Relaxed structures from a DFT study of an N vacancy near the interface of pseudomorphic Al0.25Ga0.75N on GaN(0001)

They can include metastable forms and reference structures, such as a clean host or a free molecule. Learned potentials proposed many of the starting structures, and made any amorphous part.

A periodic cell (Al40Ga280N319, charge -1), relaxed in HSE06:
639
Lattice="12.7344 11.0283 0 -12.7344 11.0283 0 0 0 25.7721" pbc="T T T"
N -0.015 1.808 0.674
N -4.798 4.595 0.703
N -1.627 4.6 0.674
N 1.563 4.579 0.696
N 4.752 4.584 0.726
N 0 7.337 0.674
N 3.163 7.336 0.725
N 6.357 7.344 0.67
N -6.377 7.356 0.67
N -3.193 7.354 0.711
N -11.148 10.104 0.71
N -7.97 10.116 0.719
N -4.78 10.107 0.717
N -1.595 10.098 0.721
N 1.584 10.098 0.719
N 4.761 10.098 0.714
N 7.95 10.1 0.709
N 11.128 10.094 0.702
N -9.564 12.875 0.674
N -6.379 12.865 0.72
N -3.189 12.859 0.674
N -0.007 12.862 0.717
N 3.173 12.861 0.67
N 6.354 12.864 0.709
N 9.534 12.859 0.652
N -4.789 15.614 0.716
N -1.598 15.617 0.715
N 1.581 15.619 0.714
N 4.764 15.622 0.711
N -3.193 18.373 0.712
N -0.007 18.376 0.668
N 3.177 18.383 0.714
Ga -3.204 3.665 1.321
Ga -0.044 3.652 1.282
Ga -4.789 6.435 1.337
Ga -1.594 6.43 1.335
Ga 4.768 6.428 1.348
Ga -6.377 9.189 1.343
Ga 6.357 9.176 1.339
Ga 9.54 9.181 1.348
Ga -4.781 11.949 1.345
Ga -1.602 11.939 1.345
Ga 1.589 11.939 1.343
Ga 4.76 11.941 1.339
Ga 7.951 11.944 1.332
Ga 11.121 11.939 1.32
Ga -11.148 11.951 1.335
Ga -3.193 14.693 1.343
Ga 3.174 14.694 1.339
Ga 6.353 14.701 1.347
Ga -4.79 17.456 1.341
Ga -1.594 17.46 1.339
Ga 1.581 17.463 1.339
Ga 4.773 17.464 1.339
Ga -0.008 20.212 1.336
Ga 3.143 3.678 1.375
Ga 1.572 6.398 1.375
Ga -9.558 9.192 1.354
Ga -3.19 9.186 1.356
Ga -0.003 9.163 1.355
Ga 3.172 9.174 1.358
Ga -7.984 11.96 1.355
Ga -6.385 14.702 1.359
Ga -0.007 14.699 1.353
N -0.126 3.606 3.178
N -3.233 3.663 3.271
N 3.117 3.705 3.337
N -4.786 6.438 3.293
N -1.594 6.43 3.288
N 1.582 6.362 3.337
N 4.776 6.432 3.296
N -9.556 9.195 3.304
N -6.379 9.199 3.3
N -3.188 9.188 3.306
N 0.003 9.154 3.313
N 3.175 9.171 3.304
N 6.36 9.181 3.294
N 9.538 9.176 3.298
N -4.783 11.95 3.301
N -1.595 11.933 3.302
N 1.588 11.936 3.299
N 4.762 11.94 3.294
N 7.941 11.939 3.286
N 11.104 11.917 3.271
N -11.148 11.953 3.288
N -7.988 11.971 3.313
N -6.385 14.705 3.306
N -3.188 14.695 3.298
N -0.004 14.698 3.305
N 3.174 14.698 3.295
N 6.346 14.701 3.297
N -4.781 17.454 3.296
N -1.591 17.458 3.295
N 1.588 17.462 3.295
N 4.771 17.465 3.295
N -0.004 20.216 3.292
Ga -0.038 1.811 3.894
Ga -4.798 4.596 3.928
Ga -1.637 4.58 3.894
Ga 4.744 4.597 3.949
Ga -3.181 7.345 3.933
Ga 3.17 7.322 3.948
Ga 6.362 7.346 3.94
Ga -6.373 7.361 3.936
Ga -11.149 10.122 3.933
Ga -7.971 10.131 3.94
Ga -4.779 10.111 3.937
Ga -1.583 10.088 3.941
Ga 1.589 10.092 3.941
Ga 4.767 10.098 3.935
Ga 7.949 10.104 3.93
Ga 11.129 10.097 3.928
Ga -6.38 12.871 3.942
Ga -3.185 12.858 3.941
Ga -0.003 12.856 3.936
Ga 3.176 12.86 3.937
Ga 6.355 12.862 3.929
Ga 9.533 12.86 3.92
Ga -4.786 15.617 3.938
Ga -1.597 15.619 3.934
Ga 1.587 15.623 3.933
Ga 4.762 15.625 3.932
Ga -3.189 18.37 3.933
Ga -0.002 18.382 3.935
Ga 3.18 18.387 3.933
Ga 0.021 7.303 3.976
Ga -9.582 12.911 3.977
Ga 1.402 4.487 4.053
N -0.03 1.795 5.848
N -1.648 4.594 5.847
N -4.792 4.603 5.883
N 4.855 4.626 5.888
N 0.108 7.25 5.93
N -3.161 7.349 5.888
N -6.365 7.37 5.891
N 3.252 7.401 5.887
N 6.405 7.369 5.893
N -11.134 10.137 5.888
N -4.767 10.11 5.892
N -1.56 10.074 5.897
N 1.6 10.105 5.896
N 4.791 10.128 5.891
N 7.965 10.115 5.886
N 11.137 10.102 5.883
N -7.969 10.156 5.896
N -6.362 12.872 5.897
N -3.171 12.853 5.896
N 0.004 12.862 5.892
N 3.181 12.869 5.893
N 6.365 12.876 5.885
N 9.537 12.865 5.875
N -9.583 13.012 5.93
N -4.745 15.621 5.893
N -1.579 15.624 5.89
N 1.594 15.629 5.889
N 4.768 15.632 5.888
N -3.171 18.379 5.889
N 0.009 18.391 5.89
N 3.188 18.395 5.89
Ga 0.073 3.721 6.25
Ga -3.194 3.675 6.511
Ga -4.764 6.441 6.517
Ga -1.551 6.411 6.512
Ga 4.814 6.453 6.528
Ga 0.043 9.121 6.53
Ga -9.55 9.213 6.524
Ga -6.374 9.215 6.523
Ga -3.171 9.182 6.525
Ga 3.201 9.203 6.531
Ga 6.377 9.2 6.526
Ga 9.553 9.189 6.523
Ga -4.775 11.947 6.528
Ga -1.577 11.923 6.525
Ga 1.592 11.939 6.528
Ga 11.131 11.948 6.512
Ga -11.142 11.999 6.512
Ga -7.994 12.02 6.53
Ga 4.779 11.957 6.525
Ga 7.955 11.951 6.518
Ga -6.343 14.71 6.532
Ga -3.165 14.698 6.526
Ga 0.007 14.702 6.526
Ga 3.183 14.708 6.525
Ga 6.362 14.713 6.522
Ga -4.757 17.459 6.527
Ga -1.58 17.465 6.524
Ga 1.598 17.47 6.523
Ga 4.779 17.472 6.523
Ga 0.007 20.238 6.518
Ga 3.146 3.955 6.606
Ga 1.814 6.258 6.605
N 0.053 3.709 8.349
N -3.173 3.681 8.469
N -4.769 6.439 8.475
N -1.579 6.44 8.473
N 4.798 6.445 8.494
N -9.546 9.199 8.483
N -6.363 9.197 8.48
N -3.177 9.192 8.485
N 0.01 9.193 8.486
N 3.2 9.204 8.493
N 6.379 9.2 8.485
N 9.56 9.197 8.483
N -1.583 11.946 8.482
N 1.599 11.95 8.485
N -11.131 11.958 8.473
N -7.95 11.955 8.486
N -4.768 11.95 8.485
N 4.783 11.958 8.483
N 7.964 11.955 8.477
N 11.15 11.96 8.469
N -6.345 14.711 8.494
N -3.168 14.705 8.484
N 0.01 14.706 8.485
N 3.19 14.71 8.482
N 6.374 14.712 8.482
N -4.759 17.466 8.486
N -1.581 17.465 8.481
N 1.599 17.467 8.48
N 4.78 17.468 8.479
N 0.007 20.227 8.476
N 3.224 3.678 8.565
N 1.613 6.467 8.564
Ga 0.016 1.882 9.055
Ga -4.76 4.602 9.108
Ga -1.548 4.59 9.055
Ga 1.613 4.607 9.113
Ga 4.803 4.609 9.143
Ga -3.17 7.348 9.108
Ga -6.359 7.359 9.108
Ga 0.012 7.357 9.12
Ga 3.21 7.367 9.143
Ga 6.385 7.361 9.12
Ga -11.14 10.127 9.108
Ga -7.952 10.121 9.112
Ga -4.769 10.112 9.115
Ga -1.58 10.107 9.113
Ga 1.6 10.109 9.12
Ga 4.789 10.12 9.121
Ga 7.968 10.119 9.115
Ga 11.154 10.125 9.109
Ga -9.54 12.874 9.12
Ga -6.36 12.872 9.12
Ga -3.175 12.866 9.114
Ga 0.007 12.865 9.117
Ga 3.189 12.871 9.115
Ga 6.375 12.874 9.115
Ga 9.56 12.875 9.103
Ga -4.757 15.628 9.121
Ga -1.582 15.628 9.117
Ga 1.6 15.63 9.116
Ga 4.781 15.631 9.115
Ga -3.171 18.387 9.117
Ga 0.009 18.39 9.111
Ga 3.19 18.389 9.114
N 0.007 1.852 11.037
N -1.577 4.596 11.037
N -4.765 4.602 11.068
N 1.599 4.6 11.083
N 4.794 4.608 11.101
N -6.361 7.356 11.066
N -3.177 7.351 11.07
N 0.002 7.36 11.082
N 3.204 7.361 11.1
N 6.383 7.361 11.077
N -11.14 10.118 11.069
N -7.95 10.115 11.073
N -4.771 10.113 11.075
N -1.583 10.114 11.075
N 1.597 10.115 11.081
N 4.788 10.119 11.081
N 7.966 10.118 11.075
N 11.153 10.119 11.069
N -9.543 12.864 11.082
N -6.359 12.868 11.081
N -3.176 12.869 11.071
N 0.006 12.867 11.077
N 3.19 12.872 11.071
N 6.374 12.87 11.074
N 9.556 12.872 11.06
N -4.76 15.63 11.081
N -1.585 15.629 11.076
N 1.601 15.63 11.075
N 4.779 15.63 11.074
N -3.172 18.385 11.076
N 0.007 18.386 11.067
N 3.189 18.384 11.073
Ga -3.167 3.682 11.69
Ga 0.008 3.682 11.691
Ga 3.192 3.679 11.704
Ga -4.77 6.439 11.705
Ga -1.582 6.429 11.698
Ga 1.598 6.44 11.704
Ga 4.794 6.444 11.727
Ga -9.546 9.199 11.695
Ga -6.362 9.192 11.708
Ga -3.176 9.19 11.696
Ga 0.005 9.191 11.715
Ga 3.193 9.2 11.709
Ga 6.377 9.196 11.714
Ga 9.56 9.199 11.697
Ga -1.588 11.95 11.712
Ga -11.141 11.959 11.698
Ga -7.955 11.952 11.714
Ga -4.766 11.95 11.712
Ga 1.6 11.952 11.713
Ga 4.781 11.956 11.712
Ga 7.97 11.956 11.707
Ga 11.154 11.962 11.69
Ga -6.354 14.708 11.709
Ga -3.174 14.705 11.714
Ga 0.007 14.708 11.701
Ga 3.19 14.707 11.711
Ga 6.376 14.711 11.695
Ga -4.765 17.468 11.715
Ga -1.581 17.468 11.711
Ga 1.596 17.469 11.709
Ga 4.783 17.469 11.708
Ga 0.007 20.224 11.706
N 0.003 3.679 13.644
N -9.547 9.194 13.646
N -3.179 9.192 13.647
N 9.556 9.195 13.647
N 6.372 14.709 13.646
N -3.177 3.646 13.659
N 3.19 3.645 13.673
N -1.559 6.45 13.666
N -4.802 6.454 13.668
N 1.568 6.455 13.674
N 4.815 6.456 13.687
N -6.363 9.158 13.672
N 0.004 9.161 13.678
N 3.189 9.198 13.658
N 6.373 9.161 13.677
N -11.112 11.969 13.666
N -7.983 11.966 13.677
N -4.739 11.966 13.675
N -1.617 11.967 13.675
N 1.626 11.969 13.676
N 4.75 11.97 13.675
N 7.994 11.97 13.67
N 11.119 11.97 13.659
N -6.358 14.706 13.658
N -3.177 14.672 13.676
N 0.005 14.707 13.651
N 3.188 14.673 13.673
N -4.798 17.482 13.678
N -1.556 17.482 13.674
N 1.566 17.482 13.672
N 4.809 17.483 13.671
N 0.004 20.187 13.669
Ga 0.003 1.844 14.282
Ga -4.77 4.597 14.28
Ga -1.586 4.596 14.282
Ga 1.595 4.598 14.281
Ga 4.782 4.596 14.289
Al -6.363 7.355 14.272
Ga -3.178 7.355 14.283
Al 0.004 7.353 14.268
Ga 3.188 7.358 14.289
Al 6.375 7.357 14.28
Ga -11.138 10.114 14.282
Ga -7.957 10.111 14.287
Ga -4.769 10.109 14.287
Ga -1.59 10.111 14.289
Ga 1.597 10.112 14.291
Ga 4.78 10.113 14.292
Ga 7.966 10.114 14.287
Ga 11.146 10.115 14.281
Al -9.548 12.87 14.268
Ga -6.362 12.869 14.291
Al -3.179 12.868 14.276
Ga 0.004 12.871 14.29
Al 3.187 12.87 14.276
Ga 6.372 12.873 14.286
Al 9.558 12.872 14.263
Ga -4.77 15.626 14.293
Ga -1.585 15.625 14.29
Ga 1.595 15.626 14.288
Ga 4.782 15.627 14.286
Ga -3.177 18.387 14.288
Al 0.004 18.385 14.273
Ga 3.187 18.387 14.285
N 0.001 1.875 16.241
N -4.804 4.579 16.24
N -1.561 4.579 16.241
N 1.563 4.579 16.242
N 4.808 4.579 16.248
N -6.366 7.354 16.168
N -3.182 7.389 16.242
N 0 7.354 16.167
N 3.185 7.39 16.248
N 6.371 7.355 16.175
N -11.111 10.093 16.241
N -7.988 10.092 16.245
N -4.744 10.093 16.245
N -1.622 10.094 16.247
N 1.623 10.094 16.249
N 4.747 10.094 16.249
N 7.992 10.094 16.244
N 11.114 10.094 16.24
N -9.55 12.867 16.167
N -6.365 12.902 16.249
N -3.182 12.868 16.173
N 0.001 12.903 16.248
N 3.185 12.868 16.172
N 6.369 12.904 16.244
N 9.553 12.869 16.162
N -1.559 15.607 16.247
N 1.563 15.608 16.246
N 4.807 15.608 16.244
N -3.181 18.417 16.246
N 0.002 18.382 16.169
N 3.185 18.417 16.244
N -4.803 15.608 16.25
Ga -3.182 3.669 16.842
Al 0.001 3.678 16.839
Ga 3.184 3.669 16.844
Ga -4.781 6.439 16.844
Ga -1.584 6.439 16.844
Ga 1.585 6.438 16.845
Ga 4.784 6.439 16.848
Al -9.55 9.192 16.842
Ga -6.366 9.183 16.848
Al -3.183 9.191 16.843
Ga 0.001 9.182 16.847
Al 3.185 9.192 16.846
Al 9.553 9.192 16.842
Ga -11.134 11.953 16.843
Ga -7.966 11.953 16.846
Ga 4.77 11.954 16.849
Ga 7.968 11.954 16.843
Ga 11.137 11.954 16.842
Al -6.366 14.705 16.846
Al 0.001 14.706 16.846
Ga 3.185 14.698 16.848
Al 6.369 14.706 16.841
Ga -1.583 17.467 16.849
Ga 1.586 17.467 16.848
Ga 4.784 17.468 16.846
Ga 0.001 20.213 16.844
Ga 6.369 9.184 16.85
Ga -4.767 11.952 16.85
Ga -1.598 11.952 16.85
Ga 1.6 11.953 16.851
Ga -3.182 14.697 16.851
Ga -4.78 17.467 16.851
N -0.002 3.676 18.732
N -9.552 9.19 18.735
N -3.185 9.191 18.736
N 3.182 9.19 18.738
N 9.549 9.189 18.735
N -6.368 14.704 18.739
N -0.001 14.704 18.739
N 6.364 14.705 18.734
N -3.187 3.639 18.8
N 3.182 3.638 18.803
N -4.81 6.453 18.802
N -1.562 6.453 18.802
N 1.558 6.452 18.803
N 4.806 6.451 18.806
N -6.369 9.153 18.805
N -0.002 9.153 18.805
N 6.365 9.152 18.808
N -11.111 11.965 18.802
N -7.992 11.966 18.804
N -4.744 11.966 18.808
N -1.626 11.966 18.808
N 1.622 11.966 18.808
N 4.74 11.966 18.806
N 7.989 11.965 18.801
N 11.108 11.965 18.8
N -3.185 14.666 18.809
N 3.182 14.667 18.806
N -4.809 17.479 18.809
N -1.561 17.479 18.806
N 1.558 17.48 18.805
N 4.806 17.481 18.804
N -0.001 20.18 18.802
Ga -0.002 1.845 19.404
Ga -4.785 4.592 19.405
Ga -1.588 4.591 19.404
Ga 1.583 4.591 19.406
Ga 4.78 4.591 19.41
Al -6.369 7.353 19.408
Ga -3.186 7.36 19.407
Al -0.002 7.352 19.406
Ga 3.182 7.359 19.41
Al 6.364 7.351 19.411
Ga -11.138 10.105 19.407
Ga -7.968 10.106 19.41
Ga -4.771 10.105 19.412
Ga -1.6 10.104 19.412
Ga 1.596 10.104 19.412
Ga 4.766 10.104 19.412
Ga 7.964 10.105 19.408
Ga 11.134 10.104 19.405
Al -9.552 12.866 19.405
Ga -6.369 12.874 19.412
Al -3.185 12.865 19.413
Ga -0.002 12.873 19.413
Al 3.181 12.866 19.41
Ga 6.365 12.874 19.407
Al 9.548 12.866 19.402
Ga -4.784 15.618 19.413
Ga -1.587 15.619 19.413
Ga 1.583 15.619 19.411
Ga 4.78 15.62 19.409
Ga -3.185 18.387 19.41
Al -0.002 18.38 19.408
Ga 3.182 18.389 19.41
N 6.361 7.348 21.301
N -6.373 7.353 21.298
N -0.004 7.351 21.294
N -9.554 12.865 21.294
N -3.188 12.864 21.302
N 3.178 12.864 21.3
N 9.543 12.863 21.29
N -0.004 18.378 21.298
N -0.005 1.871 21.361
N -4.816 4.577 21.362
N -1.567 4.576 21.361
N 1.554 4.574 21.363
N 4.803 4.574 21.368
N -3.19 7.39 21.365
N 3.179 7.387 21.368
N -11.114 10.087 21.364
N -7.996 10.09 21.368
N -4.748 10.09 21.37
N -1.628 10.088 21.37
N 1.62 10.088 21.37
N 4.737 10.087 21.37
N 7.986 10.087 21.365
N 11.105 10.085 21.362
N -6.372 12.902 21.37
N -0.005 12.901 21.371
N 6.361 12.902 21.365
N -4.813 15.601 21.372
N -1.564 15.602 21.37
N 1.554 15.603 21.369
N 4.801 15.604 21.367
N -3.189 18.414 21.368
N 3.179 18.417 21.368
Ga -3.193 3.665 21.961
Al -0.006 3.674 21.965
Ga 3.178 3.665 21.971
Ga -4.788 6.437 21.97
Ga -1.589 6.439 21.966
Ga 1.579 6.435 21.971
Ga 4.776 6.434 21.978
Al -9.555 9.189 21.974
Ga -6.373 9.182 21.975
Al -3.188 9.189 21.976
Ga -0.005 9.178 21.976
Al 3.178 9.185 21.978
Ga 6.361 9.178 21.973
Al 9.545 9.186 21.971
Ga -11.137 11.949 21.966
Ga -1.604 11.948 21.977
Ga 1.594 11.948 21.976
Ga 4.762 11.948 21.973
Ga 7.959 11.948 21.968
Ga 11.127 11.947 21.961
Ga -7.972 11.951 21.975
Ga -4.774 11.951 21.977
Al -6.374 14.702 21.979
Ga -3.189 14.693 21.977
Al -0.005 14.702 21.976
Ga 3.178 14.693 21.973
Al 6.36 14.702 21.97
Ga -4.789 17.462 21.975
Ga -1.589 17.463 21.973
Ga 1.58 17.464 21.973
Ga 4.778 17.465 21.973
Ga -0.004 20.208 21.969
N -3.201 3.631 23.913
N 3.174 3.633 23.923
N -0.013 3.67 23.855
N 1.549 6.448 23.923
N 4.798 6.446 23.934
N -4.818 6.453 23.925
N -1.565 6.456 23.919
N -0.006 9.144 23.932
N 6.358 9.144 23.928
N -9.555 9.188 23.866
N -6.375 9.151 23.931
N -3.19 9.19 23.868
N 3.174 9.181 23.871
N 9.541 9.183 23.862
N -11.11 11.962 23.918
N -8.002 11.967 23.931
N -4.749 11.966 23.933
N -1.632 11.962 23.934
N 1.618 11.961 23.932
N 4.731 11.961 23.928
N 7.981 11.96 23.922
N 11.093 11.958 23.913
N -6.379 14.702 23.872
N -3.191 14.66 23.933
N -0.007 14.7 23.869
N 3.175 14.66 23.929
N 6.355 14.7 23.862
N -4.818 17.475 23.93
N -1.564 17.477 23.929
N 1.552 17.478 23.929
N 4.803 17.48 23.929
N -0.006 20.175 23.924
Ga -0.01 1.829 24.508
Ga -4.792 4.591 24.526
Ga -1.606 4.593 24.508
Ga 1.577 4.587 24.526
Ga 4.764 4.586 24.545
Al -0.004 7.344 24.547
Ga 3.17 7.347 24.545
Al 6.357 7.345 24.545
Al -6.374 7.353 24.543
Ga -3.19 7.355 24.532
Ga -11.144 10.105 24.531
Ga -7.971 10.109 24.539
Ga -4.777 10.105 24.538
Ga -1.6 10.1 24.54
Ga 1.588 10.099 24.54
Ga 4.761 10.099 24.535
Ga 7.954 10.101 24.53
Ga 11.129 10.1 24.526
Al -9.56 12.869 24.547
Ga -6.377 12.869 24.541
Al -3.19 12.862 24.547
Ga -0.007 12.866 24.537
Al 3.175 12.861 24.543
Ga 6.357 12.867 24.53
Al 9.539 12.861 24.529
Ga -4.79 15.615 24.537
Ga -1.595 15.617 24.536
Ga 1.58 15.618 24.534
Ga 4.771 15.619 24.532
Ga -3.192 18.38 24.533
Al -0.006 18.378 24.541
Ga 3.178 18.385 24.534
